Relaxed point defects in BiTaHfO6 (Pna21)

Each is one defect in a periodic cell, named by the atoms that it adds and removes. Nearby atoms may have rearranged, and its site needn't be the most stable one. Unless it was free, the lattice is the bulk crystal's, which may come from another functional.

One O vacancy (Bi8Hf8O47Ta8), relaxed in r2SCAN:
71
Lattice="0 5.4054 -7.7148 0 0 -15.4295 -11.3943 0 0" pbc="T T T"
Bi -5.227 5.095 -21.2
O -9.741 5.168 -21.222
O -1.346 4.576 -21.144
Ta -7.287 2.96 -19.276
Ta -1.667 5.01 -19.267
O -5.445 3.991 -18.975
O -11.19 4.322 -19.006
O -2.396 3.374 -18.731
O -8.015 4.693 -18.705
O -7.314 2.369 -17.361
O -4.366 1.8 -17.269
Bi -0.421 2.332 -17.276
O -2.457 3.36 -15.859
O -8.139 4.808 -15.846
O -5.393 3.962 -15.633
O -11.082 4.176 -15.631
Ta -9.76 0.294 -15.414
Ta -4.051 2.45 -15.427
Hf -7.328 2.974 -15.36
Hf -1.619 5.227 -15.373
O -0.25 1.354 -15.195
O -5.95 1.423 -15.128
O -3.316 0.748 -14.886
O -9.049 2.046 -14.89
Bi -10.895 3.088 -13.546
O -4.085 3.051 -13.51
O -9.713 5.049 -13.516
Bi -5.233 5.052 -13.514
O -7.024 3.605 -13.411
O -1.346 4.501 -13.439
O -3.194 0.672 -11.998
O -8.918 2.095 -11.98
O -5.981 1.467 -11.768
Ta -1.59 5.194 -11.617
Hf -9.652 0.227 -11.514
Hf -4.05 2.481 -11.496
Ta -7.295 3.002 -11.547
O -5.449 3.996 -11.264
O -11.136 4.177 -11.33
O -2.362 3.482 -11.042
O -8.055 4.703 -11.01
Bi -0.445 2.242 -10.145
O -1.649 0.279 -9.666
Bi -6.141 0.36 -9.633
O -10.001 0.867 -9.57
O -4.357 1.826 -9.554
O -7.308 2.38 -9.637
O -2.55 3.413 -8.122
O -8.148 4.809 -8.148
O -5.428 3.981 -7.913
O -11.077 4.232 -7.859
Ta -9.777 0.299 -7.73
Ta -4.091 2.456 -7.697
Hf -1.627 5.158 -7.686
Hf -7.326 2.959 -7.629
O -5.959 1.44 -7.399
O -0.2 1.251 -7.274
O -3.328 0.75 -7.165
O -9.053 2.029 -7.148
Bi -10.929 3.005 -5.925
O -4.1 3.059 -5.78
O -7.039 3.646 -5.693
O -3.225 0.643 -4.328
O -8.913 2.103 -4.302
O -0.273 1.272 -4.113
O -6.001 1.464 -4.083
Hf -9.738 0.275 -3.814
Hf -4.118 2.424 -3.797
O -1.598 0.4 -1.961
O -10.04 0.921 -1.86
Bi -6.165 0.333 -1.842
